Relaxed crystal structures

Sc5As4Te (Immm), relaxed in LDA:
{"group": "Immm", "cell": {"a": 3.832, "b": 5.449, "c": 19.219}, "sites": [["Sc", "2a", 0, 0, 0], ["Sc", "4i", 0, 0, 0.1982], ["Sc", "4i", 0, 0, 0.3881], ["As", "4j", 0.5, 0, 0.0997], ["As", "4j", 0.5, 0, 0.2961], ["Te", "2d", 0.5, 0, 0.5]]}
